Relaxed structures from a DFT study of Hf on Mo's site at the 1/2⟨111⟩ 71° mixed dislocation in Mo (Im-3m)

They can include metastable forms and reference structures, such as a clean host or a free molecule. Learned potentials proposed many of the starting structures, and made any amorphous part.

The defect in the dipole's cell (HfMo608), relaxed in PBEsol with the first 426 atoms held:
609
Lattice="37.2058 0 -0.4518 1.2365 31.0146 0.4354 0 0 8.1315" pbc="T T T"
Mo 36.503 13.11 -0.17
Mo 32.739 15.192 -0.154
Mo 25.064 1.937 -0.149
Mo 32.927 1.933 -0.083
Mo 28.993 4.07 -0.117
Mo 36.82 4.25 -0.085
Mo 21.181 4.267 -0.144
Mo 25.13 6.333 -0.12
Mo 32.86 6.316 -0.112
Mo 17.371 6.608 -0.111
Mo 28.992 8.49 -0.117
Mo 36.648 8.634 -0.127
Mo 21.357 8.67 -0.1
Mo 32.789 10.741 -0.128
Mo 25.204 10.775 -0.101
Mo 28.992 12.929 -0.115
Mo 21.506 13.174 -0.055
Mo 25.257 15.262 -0.067
Mo 13.905 9.036 0.001
Mo 17.725 11.089 -0.047
Mo 21.602 17.72 0.013
Mo 25.364 19.785 -0.009
Mo 10.41 11.468 0.111
Mo 25.914 24.302 0.098
Mo 22.092 26.64 0.133
Mo 6.924 9.01 0.228
Mo 2.95 15.581 0.2
Mo 26.207 28.594 0.22
Mo 22.271 30.952 0.219
Mo 3.434 6.584 0.337
Mo 3.089 11.046 0.273
Mo 30.236 26.26 0.323
Mo 30.23 30.675 0.32
Mo 3.693 2.279 0.429
Mo 7.634 4.643 0.438
Mo 34.261 28.602 0.422
Mo 38.205 30.953 0.424
Mo 34.562 24.32 0.545
Mo 11.747 2.535 0.604
Mo 19.779 2.158 0.719
Mo 15.888 4.507 0.737
Mo 11.963 6.821 0.708
Mo 35.222 15.301 0.719
Mo 35.098 19.82 0.652
Mo 31.366 21.813 0.748
Mo 27.685 1.873 0.775
Mo 35.569 2.031 0.842
Mo 31.592 4.093 0.797
Mo 23.794 4.17 0.767
Mo 27.705 6.286 0.785
Mo 35.445 6.386 0.794
Mo 19.969 6.503 0.786
Mo 31.546 8.502 0.784
Mo 23.896 8.584 0.795
Mo 16.336 8.886 0.841
Mo 27.727 10.72 0.792
Mo 35.31 10.815 0.764
Mo 20.198 10.967 0.831
Mo 31.505 12.939 0.774
Mo 23.987 13.062 0.827
Mo 27.742 15.172 0.808
Mo 31.481 17.376 0.753
Mo 27.792 19.628 0.838
Mo 20.321 15.509 0.894
Mo 24.059 17.587 0.887
Mo 24.305 22.133 0.948
Mo 9.275 9.206 1.041
Mo 12.848 11.391 0.952
Mo 1.182 26.657 0.961
Mo 5.542 11.198 1.137
Mo 1.664 17.777 1.082
Mo 28.678 24.198 1.081
Mo 24.753 26.512 1.052
Mo 20.862 28.861 1.069
Mo 24.936 30.825 1.146
Mo 6.079 6.699 1.244
Mo 1.978 8.735 1.219
Mo 1.771 13.242 1.159
Mo 28.894 28.484 1.185
Mo 2.253 4.361 1.279
Mo 32.871 30.719 1.268
Mo 2.436 0.066 1.365
Mo 6.379 2.417 1.367
Mo 33.007 26.376 1.351
Mo 36.948 28.74 1.36
Mo 10.405 4.759 1.465
Mo 37.551 19.973 1.516
Mo 37.207 24.435 1.452
Mo 18.37 0.067 1.57
Mo 22.428 2.039 1.639
Mo 14.434 2.425 1.569
Mo 37.691 15.438 1.589
Mo 33.953 17.482 1.607
Mo 33.717 22.009 1.561
Mo 30.302 1.872 1.702
Mo 26.396 4.1 1.68
Mo 34.199 4.157 1.712
Mo 18.549 4.379 1.656
Mo 30.28 6.28 1.691
Mo 22.553 6.41 1.687
Mo 14.726 6.717 1.691
Mo 26.442 8.519 1.693
Mo 34.1 8.553 1.686
Mo 18.83 8.77 1.719
Mo 30.258 10.707 1.687
Mo 22.694 10.862 1.719
Mo 26.483 12.975 1.71
Mo 34.012 13.005 1.66
Mo 30.241 15.144 1.683
Mo 30.231 19.551 1.678
Mo 15.277 11.234 1.798
Mo 19.039 13.299 1.776
Mo 22.786 15.382 1.77
Mo 26.517 17.452 1.752
Mo 22.916 19.93 1.836
Mo 26.736 21.983 1.788
Mo 11.562 9.219 1.891
Mo 23.269 24.411 1.9
Mo 7.973 11.368 1.982
Mo 4.231 13.387 2.03
Mo 27.464 26.366 2.005
Mo 23.527 28.731 1.992
Mo 0.83 6.478 2.149
Mo 4.482 8.855 2.097
Mo 0.609 10.919 2.105
Mo 27.591 30.718 2.084
Mo 1.02 2.149 2.216
Mo 4.919 4.491 2.198
Mo 8.834 6.815 2.218
Mo 31.571 28.487 2.169
Mo 35.532 30.827 2.206
Mo 9.07 2.532 2.331
Mo 31.807 24.203 2.282
Mo 35.722 26.528 2.302
Mo 36.159 22.164 2.403
Mo 17.114 2.289 2.507
Mo 13.177 4.653 2.495
Mo 36.503 13.11 2.54
Mo 36.41 17.632 2.47
Mo 32.668 19.651 2.517
Mo 25.064 1.937 2.562
Mo 32.927 1.933 2.628
Mo 28.993 4.07 2.593
Mo 36.82 4.25 2.625
Mo 21.181 4.267 2.567
Mo 25.13 6.333 2.59
Mo 32.86 6.316 2.599
Mo 17.371 6.608 2.6
Mo 28.992 8.49 2.594
Mo 36.648 8.634 2.584
Mo 21.357 8.67 2.61
Mo 32.789 10.741 2.583
Mo 25.204 10.775 2.61
Mo 28.992 12.929 2.596
Mo 32.739 15.192 2.556
Mo 25.257 15.262 2.644
Mo 28.991 17.365 2.607
Mo 29.079 21.8 2.609
Mo 13.905 9.036 2.712
Mo 17.725 11.089 2.663
Mo 21.506 13.174 2.656
Mo 21.602 17.72 2.723
Mo 25.364 19.785 2.702
Mo 2.414 28.87 2.735
Mo 10.41 11.467 2.822
Mo 25.915 24.302 2.808
Mo 22.092 26.64 2.843
Mo 6.924 9.01 2.939
Mo 2.95 15.581 2.911
Mo 26.207 28.594 2.931
Mo 22.271 30.952 2.93
Mo 3.434 6.584 3.047
Mo 3.089 11.046 2.983
Mo 30.236 26.26 3.034
Mo 30.23 30.675 3.031
Mo 3.693 2.279 3.139
Mo 7.634 4.643 3.148
Mo 34.261 28.602 3.132
Mo 38.205 30.953 3.135
Mo 11.747 2.535 3.315
Mo 34.562 24.32 3.256
Mo 19.779 2.158 3.43
Mo 15.888 4.507 3.448
Mo 11.963 6.821 3.419
Mo 35.222 15.301 3.429
Mo 35.098 19.82 3.363
Mo 27.685 1.873 3.485
Mo 31.592 4.093 3.508
Mo 23.794 4.17 3.477
Mo 27.705 6.286 3.495
Mo 35.445 6.386 3.505
Mo 19.969 6.503 3.497
Mo 31.546 8.502 3.495
Mo 23.896 8.584 3.505
Mo 27.727 10.72 3.502
Mo 35.31 10.815 3.475
Mo 20.198 10.967 3.542
Mo 31.505 12.939 3.485
Mo 23.987 13.062 3.537
Mo 27.742 15.172 3.518
Mo 31.481 17.376 3.464
Mo 27.792 19.628 3.548
Mo 31.366 21.813 3.458
Mo 35.569 2.031 3.553
Mo 16.336 8.886 3.552
Mo 20.321 15.509 3.605
Mo 24.059 17.587 3.598
Mo 12.848 11.391 3.662
Mo 24.305 22.133 3.658
Mo 1.182 26.657 3.671
Mo 9.274 9.205 3.752
Mo 5.542 11.198 3.848
Mo 1.664 17.777 3.792
Mo 28.677 24.197 3.791
Mo 24.753 26.512 3.762
Mo 20.862 28.861 3.78
Mo 1.978 8.735 3.929
Mo 1.771 13.242 3.869
Mo 28.894 28.484 3.895
Mo 24.936 30.825 3.857
Mo 2.253 4.361 3.99
Mo 6.079 6.699 3.954
Mo 32.871 30.719 3.978
Mo 2.436 0.066 4.075
Mo 6.379 2.417 4.078
Mo 33.007 26.376 4.062
Mo 36.948 28.74 4.071
Mo 10.405 4.759 4.176
Mo 37.551 19.973 4.227
Mo 37.207 24.435 4.163
Mo 18.37 0.067 4.28
Mo 22.428 2.039 4.349
Mo 14.434 2.425 4.279
Mo 37.691 15.438 4.299
Mo 33.953 17.482 4.318
Mo 33.717 22.009 4.271
Mo 30.302 1.872 4.413
Mo 26.396 4.1 4.39
Mo 34.199 4.157 4.423
Mo 18.549 4.379 4.367
Mo 30.28 6.28 4.402
Mo 22.553 6.41 4.398
Mo 14.726 6.717 4.402
Mo 26.442 8.519 4.404
Mo 34.1 8.553 4.396
Mo 18.83 8.77 4.429
Mo 30.258 10.707 4.397
Mo 22.694 10.862 4.429
Mo 26.483 12.975 4.42
Mo 34.012 13.005 4.37
Mo 30.241 15.144 4.393
Mo 30.231 19.551 4.388
Mo 15.277 11.234 4.509
Mo 19.039 13.299 4.487
Mo 22.786 15.382 4.48
Mo 26.517 17.452 4.462
Mo 22.916 19.93 4.547
Mo 26.736 21.983 4.498
Mo 11.562 9.219 4.602
Mo 23.269 24.411 4.61
Mo 7.973 11.368 4.693
Mo 4.231 13.387 4.741
Mo 27.464 26.366 4.715
Mo 23.527 28.731 4.703
Mo 4.482 8.855 4.808
Mo 0.609 10.919 4.816
Mo 27.591 30.718 4.794
Mo 1.02 2.149 4.926
Mo 4.919 4.491 4.909
Mo 0.83 6.478 4.86
Mo 8.834 6.815 4.928
Mo 31.571 28.487 4.879
Mo 35.532 30.827 4.917
Mo 9.07 2.532 5.041
Mo 31.806 24.204 4.992
Mo 35.722 26.528 5.012
Mo 36.159 22.164 5.113
Mo 17.114 2.289 5.218
Mo 13.177 4.653 5.205
Mo 36.41 17.632 5.18
Mo 32.668 19.651 5.228
Mo 25.064 1.937 5.272
Mo 32.927 1.933 5.338
Mo 28.993 4.07 5.304
Mo 36.82 4.25 5.336
Mo 21.181 4.267 5.277
Mo 25.13 6.333 5.301
Mo 32.86 6.316 5.309
Mo 17.371 6.608 5.31
Mo 28.992 8.49 5.304
Mo 36.648 8.634 5.294
Mo 21.357 8.67 5.321
Mo 32.788 10.741 5.293
Mo 25.204 10.775 5.32
Mo 28.992 12.929 5.307
Mo 36.503 13.11 5.251
Mo 32.739 15.192 5.267
Mo 28.991 17.365 5.318
Mo 29.079 21.8 5.319
Mo 13.905 9.036 5.422
Mo 17.725 11.089 5.374
Mo 21.506 13.174 5.366
Mo 25.257 15.262 5.354
Mo 21.602 17.721 5.434
Mo 25.364 19.785 5.412
Mo 2.414 28.87 5.445
Mo 10.41 11.467 5.532
Mo 25.914 24.302 5.519
Mo 6.924 9.01 5.649
Mo 2.95 15.581 5.621
Mo 22.092 26.64 5.554
Mo 26.207 28.594 5.641
Mo 22.271 30.952 5.64
Mo 3.089 11.046 5.694
Mo 30.235 26.26 5.744
Mo 30.23 30.675 5.741
Mo 3.693 2.279 5.85
Mo 3.434 6.584 5.758
Mo 34.261 28.602 5.843
Mo 38.205 30.953 5.845
Mo 7.634 4.642 5.859
Mo 11.747 2.535 6.025
Mo 34.561 24.32 5.966
Mo 19.779 2.158 6.14
Mo 11.963 6.821 6.129
Mo 35.222 15.301 6.14
Mo 35.098 19.82 6.073
Mo 27.685 1.873 6.196
Mo 31.592 4.093 6.218
Mo 23.794 4.17 6.188
Mo 15.888 4.507 6.158
Mo 27.705 6.286 6.206
Mo 35.445 6.386 6.215
Mo 19.969 6.503 6.207
Mo 31.546 8.502 6.205
Mo 23.896 8.584 6.216
Mo 27.727 10.72 6.213
Mo 35.31 10.815 6.185
Mo 31.505 12.939 6.195
Mo 23.987 13.062 6.248
Mo 27.742 15.172 6.229
Mo 31.481 17.376 6.174
Mo 31.366 21.813 6.169
Mo 35.569 2.031 6.263
Mo 16.336 8.886 6.262
Mo 20.198 10.967 6.252
Mo 20.321 15.509 6.315
Mo 24.059 17.587 6.308
Mo 27.792 19.628 6.259
Mo 12.848 11.39 6.373
Mo 24.305 22.133 6.369
Mo 1.182 26.657 6.382
Mo 9.274 9.206 6.463
Mo 1.664 17.777 6.503
Mo 28.677 24.197 6.502
Mo 24.753 26.512 6.473
Mo 20.862 28.861 6.49
Mo 1.978 8.735 6.64
Mo 5.542 11.198 6.558
Mo 1.771 13.242 6.58
Mo 28.894 28.484 6.606
Mo 24.936 30.826 6.567
Mo 2.253 4.361 6.7
Mo 6.079 6.699 6.665
Mo 32.871 30.719 6.689
Mo 2.436 0.066 6.786
Mo 6.379 2.417 6.789
Mo 33.007 26.376 6.772
Mo 36.948 28.74 6.781
Mo 10.405 4.758 6.887
Mo 37.551 19.973 6.937
Mo 37.207 24.435 6.873
Mo 18.37 0.067 6.991
Mo 14.434 2.425 6.99
Mo 37.691 15.438 7.009
Mo 33.953 17.482 7.028
Mo 33.717 22.009 6.981
Mo 30.302 1.872 7.124
Mo 22.428 2.039 7.06
Mo 26.396 4.1 7.101
Mo 34.199 4.157 7.134
Mo 18.549 4.379 7.078
Mo 30.28 6.28 7.113
Mo 22.553 6.41 7.109
Mo 14.726 6.717 7.113
Mo 26.442 8.519 7.115
Mo 34.1 8.553 7.107
Mo 18.83 8.77 7.14
Mo 30.258 10.707 7.108
Mo 22.694 10.862 7.14
Mo 26.483 12.975 7.131
Mo 34.012 13.005 7.081
Mo 30.241 15.144 7.104
Mo 30.231 19.551 7.098
Mo 15.277 11.234 7.22
Mo 19.039 13.299 7.198
Mo 22.786 15.382 7.191
Mo 26.517 17.452 7.172
Mo 26.736 21.983 7.208
Mo 11.562 9.219 7.313
Mo 22.916 19.93 7.257
Mo 23.269 24.411 7.32
Mo 7.973 11.368 7.404
Mo 27.464 26.366 7.425
Mo 23.527 28.731 7.413
Mo 4.482 8.855 7.519
Mo 0.609 10.919 7.527
Mo 4.231 13.387 7.452
Mo 27.591 30.718 7.504
Mo 1.02 2.149 7.637
Mo 4.919 4.491 7.62
Mo 0.83 6.478 7.571
Mo 8.834 6.815 7.639
Mo 31.571 28.487 7.589
Mo 35.532 30.827 7.627
Mo 31.807 24.204 7.702
Mo 35.722 26.528 7.722
Mo 9.07 2.532 7.752
Mo 36.159 22.164 7.823
Mo 17.114 2.289 7.929
Mo 13.177 4.653 7.916
Mo 36.41 17.632 7.89
Mo 32.668 19.651 7.938
Mo 28.991 17.365 8.028
Mo 29.078 21.8 8.029
Mo 2.414 28.87 8.156
Mo 14.124 13.565 0.038
Mo 17.857 15.635 0.019
Mo 10.399 15.869 0.105
Mo 21.812 22.249 0.07
Mo 6.688 13.535 0.182
Mo 7.769 0.302 0.521
Mo 15.707 0.196 0.643
Mo 16.583 13.43 0.902
Mo 5.07 28.989 0.946
Mo 9.159 13.641 1.036
Mo 12.899 15.843 0.981
Mo 16.656 17.954 0.962
Mo 9.132 18.07 1.009
Mo 20.445 20.051 0.957
Mo 5.329 20.203 1.025
Mo 12.934 20.259 0.98
Mo 1.454 22.283 1.022
Mo 16.757 22.434 0.988
Mo 9.05 22.514 0.987
Mo 20.674 24.515 1.002
Mo 5.193 24.633 0.994
Mo 12.96 24.772 0.987
Mo 9.044 26.935 0.985
Mo 16.85 26.851 1.022
Mo 12.957 29.148 1.014
Mo 5.418 15.716 1.07
Mo 10.411 0.346 1.468
Mo 19.137 17.843 1.843
Mo 11.65 13.651 1.893
Mo 7.902 15.825 1.943
Mo 15.385 15.755 1.855
Mo 11.65 18.078 1.903
Mo 15.446 20.237 1.889
Mo 7.843 20.271 1.916
Mo 19.286 22.349 1.888
Mo 3.992 22.384 1.915
Hf 11.649 22.53 1.904
Mo 7.771 24.708 1.9
Mo 15.522 24.691 1.908
Mo 3.819 26.77 1.873
Mo 19.463 26.753 1.932
Mo 11.649 26.959 1.905
Mo 7.713 29.088 1.871
Mo 15.578 29.083 1.937
Mo 4.136 17.906 1.959
Mo 5.107 0.194 2.292
Mo 13.051 0.303 2.416
Mo 14.124 13.565 2.748
Mo 17.856 15.635 2.729
Mo 10.399 15.871 2.816
Mo 6.628 18.012 2.839
Mo 14.163 18.033 2.794
Mo 2.824 20.099 2.846
Mo 17.951 20.155 2.779
Mo 10.364 20.272 2.828
Mo 21.814 22.249 2.78
Mo 6.531 22.464 2.818
Mo 14.245 22.496 2.821
Mo 2.603 24.541 2.802
Mo 18.092 24.61 2.811
Mo 10.336 24.777 2.823
Mo 6.44 26.864 2.786
Mo 14.251 26.927 2.825
Mo 10.339 29.15 2.795
Mo 6.687 13.534 2.892
Mo 18.214 28.981 2.86
Mo 7.769 0.302 3.231
Mo 15.706 0.195 3.353
Mo 16.582 13.431 3.612
Mo 9.159 13.64 3.746
Mo 12.9 15.841 3.692
Mo 16.658 17.952 3.673
Mo 9.136 18.079 3.721
Mo 20.445 20.051 3.667
Mo 5.327 20.202 3.735
Mo 12.919 20.288 3.713
Mo 1.456 22.283 3.732
Mo 16.747 22.435 3.7
Mo 9.085 22.516 3.721
Mo 20.674 24.516 3.712
Mo 5.192 24.633 3.705
Mo 12.942 24.742 3.721
Mo 9.049 26.927 3.698
Mo 16.851 26.852 3.732
Mo 5.07 28.989 3.656
Mo 12.958 29.15 3.725
Mo 5.418 15.716 3.78
Mo 10.411 0.345 4.179
Mo 11.65 13.651 4.604
Mo 15.386 15.752 4.566
Mo 19.137 17.843 4.554
Mo 11.654 18.078 4.617
Mo 15.444 20.234 4.602
Mo 7.842 20.275 4.631
Mo 19.291 22.348 4.599
Mo 3.989 22.384 4.627
Mo 7.77 24.704 4.613
Mo 15.519 24.694 4.623
Mo 3.819 26.769 4.584
Mo 19.462 26.752 4.643
Mo 11.652 26.959 4.619
Mo 7.71 29.092 4.582
Mo 15.58 29.086 4.649
Mo 7.9 15.82 4.653
Mo 4.137 17.907 4.67
Mo 11.649 22.529 4.662
Mo 5.108 0.193 5.003
Mo 13.051 0.305 5.126
Mo 17.858 15.634 5.439
Mo 14.124 13.563 5.458
Mo 10.398 15.87 5.524
Mo 6.628 18.01 5.547
Mo 14.162 18.037 5.503
Mo 17.952 20.156 5.488
Mo 10.377 20.299 5.524
Mo 21.812 22.248 5.49
Mo 6.534 22.465 5.527
Mo 14.214 22.498 5.517
Mo 2.601 24.542 5.512
Mo 18.092 24.609 5.52
Mo 10.353 24.751 5.52
Mo 6.44 26.866 5.494
Mo 14.249 26.925 5.533
Mo 10.338 29.15 5.504
Mo 6.688 13.535 5.603
Mo 2.823 20.098 5.556
Mo 18.216 28.982 5.57
Mo 7.769 0.303 5.942
Mo 15.706 0.195 6.064
Mo 16.582 13.431 6.323
Mo 12.901 15.843 6.404
Mo 16.656 17.953 6.385
Mo 9.133 18.073 6.432
Mo 20.446 20.05 6.379
Mo 5.328 20.204 6.448
Mo 12.921 20.286 6.415
Mo 1.456 22.283 6.443
Mo 16.753 22.434 6.411
Mo 9.081 22.516 6.422
Mo 20.676 24.516 6.424
Mo 5.193 24.632 6.417
Mo 12.944 24.744 6.422
Mo 9.046 26.932 6.408
Mo 16.85 26.852 6.445
Mo 5.069 28.989 6.368
Mo 12.958 29.149 6.437
Mo 9.159 13.639 6.457
Mo 5.417 15.715 6.492
Mo 10.411 0.345 6.889
Mo 11.65 13.652 7.313
Mo 15.387 15.751 7.276
Mo 19.136 17.843 7.264
Mo 11.646 18.079 7.319
Mo 15.448 20.241 7.305
Mo 7.846 20.268 7.333
Mo 19.289 22.349 7.309
Mo 3.987 22.384 7.336
Mo 11.649 22.529 7.279
Mo 7.773 24.711 7.316
Mo 15.523 24.687 7.326
Mo 3.819 26.769 7.294
Mo 11.645 26.959 7.322
Mo 7.712 29.09 7.291
Mo 7.9 15.822 7.363
Mo 4.137 17.907 7.379
Mo 19.462 26.753 7.353
Mo 15.582 29.088 7.358
Mo 5.108 0.193 7.714
Mo 13.051 0.304 7.837
Mo 14.158 18.044 8.213
Mo 17.953 20.155 8.2
Mo 10.379 20.301 8.226
Mo 6.541 22.465 8.238
Mo 14.21 22.498 8.219
Mo 2.603 24.541 8.223
Mo 18.094 24.61 8.232
Mo 10.355 24.748 8.221
Mo 6.438 26.865 8.207
Mo 14.245 26.92 8.243
Mo 10.338 29.151 8.217
Mo 6.626 18.01 8.26
Mo 2.824 20.099 8.268
Mo 18.215 28.982 8.281
